Relaxed structures from a DFT study of one Ta atom on free-standing monolayer 1T-SnS2 with one S vacancy in the upper face

They can include metastable forms and reference structures, such as a clean host or a free molecule. Learned potentials proposed many of the starting structures, and made any amorphous part.

A slab (S31Sn16), relaxed in r2SCAN+rVV10:
47
Lattice="14.6204 0 0 -7.3102 12.6617 0 0 0 17" pbc="T T F"
S 3.826 2.196 6.849
S 7.331 8.269 6.851
S -5.559 11.661 6.895
S 0.047 2.197 6.975
S 1.839 5.29 7.03
S 5.525 5.263 7.008
S -3.652 8.443 6.97
S 3.658 8.441 7.031
S -0.017 8.463 7.011
S 5.441 11.539 6.976
S -1.817 11.62 6.97
S 7.437 2.099 7.062
S 9.22 5.189 7.062
S -1.838 5.275 7.064
S 1.834 11.634 7.065
S 11.193 1.991 7.338
Sn 1.968 1.221 8.12
Sn 7.247 10.365 8.124
Sn 5.539 1.064 8.433
Sn 9.168 7.35 8.434
Sn -3.672 10.573 8.381
Sn 0.001 4.225 8.51
Sn 7.361 4.203 8.511
Sn 3.687 4.262 8.46
Sn -1.817 7.396 8.482
Sn 1.828 7.397 8.481
Sn 5.472 7.355 8.461
Sn 0.006 10.555 8.483
Sn 3.663 10.565 8.512
Sn 9.212 1.034 8.62
Sn 11.03 4.185 8.619
Sn 12.987 0.957 8.978
S 3.507 0.056 9.775
S 9.027 9.613 9.777
S 1.878 3.094 9.876
S 5.48 3.157 9.918
S 0.024 6.36 9.949
S 7.326 6.354 9.918
S -1.878 9.537 9.909
S 5.579 9.503 9.878
S 3.686 6.324 9.957
S -3.67 6.412 9.967
S 1.824 9.477 9.95
S -0.068 12.652 9.967
S 9.139 3.176 10.05
S -1.764 3.384 10.15
S 3.509 12.515 10.151
